Computed properties of NbVFe (Pmmn)

NbVFe was derived from V2Ru (I4/mmm; itself a constructed crystal) by replacing Ru by Fe, then making a 2 + 2 superlattice of V and Nb (100) planes.

The geometry is from PBEsol (VASP, 500 eV cutoff) under symmetry constraints. Values from r2SCAN (our DFT code) and LDA (our DFT code) follow a separate relaxation.

Computing times, on virtual CPUs of a shared AMD EPYC server
Method | k-points | One run
PBEsol (VASP) | 11×6×4 | not given
LDA (our DFT code) | 11×6×4 | 56 s on 1 CPU
v2-sregTM (VASP) | 11×6×4 | not given
r2SCAN (our DFT code) | 11×6×4 | 70 s on 1 CPU
PBEsol+DMFT (w2dynamics) | 12×6×4 | not given
One run is the wall time to compute the 12-atom cell from scratch, at fixed geometry with those k-points, plus any analysis of its bands, orbitals and charges, which differs between methods. DMFT's k-points and times are for primitive cells, which can have fewer atoms, and one run covers its bands and all the iterations of its loop.

The properties listed below are for a state with no moment on Fe. The density of states is a broadened average over interpolated bands, and can be 20% or more from the value at the Fermi level itself.

Property | Method and value
Formation energy (eV/atom) | PBEsol gives −0.079, r2SCAN gives 0.109, LDA gives −0.108
Volume per atom (Å³) | PBEsol gives 13.44, r2SCAN gives 13.73, LDA gives 13.11
Bulk modulus (GPa) | r2SCAN gives 217, LDA gives 236
Density of states within 0.4 eV of E_F (states/eV per atom) | PBEsol gives 0.85, r2SCAN gives 0.74, LDA gives 0.84
Shear modulus (GPa) | r2SCAN gives 81, LDA gives 77
Debye temperature from elasticity (K) | r2SCAN gives 443, LDA gives 429

It has no band gap in PBEsol, and the states at the Fermi level are mainly Fe d and V d. Dynamical mean-field theory (PBEsol+DMFT in w2dynamics; U = 6.6 eV and J = 0.82 eV on Fe d; U = 3 eV and J = 0.48 eV on Nb d; U = 4.9 eV and J = 0.64 eV on V d) describes the paramagnet at 600 K. Such results depend on U and J. The paramagnet is a Fermi liquid. It has a mass enhancement of 1.3 and no large unscreened d moment.

At 0 K, PBEsol in our DFT code finds no imaginary vibration at the zone centre.

{"space_group": "Pmmn (No. 59, origin choice 1)", "abc_angstrom": [2.862, 8.967, 6.284], "angles": [90, 90, 90], "sites": [["Nb", "4e", 0, 0.3479, 0.6302], ["V", "4e", 0, 0.3372, 0.1199], ["Fe", "2a", 0, 0, 0.6673], ["Fe", "2a", 0, 0, 0.0821]]}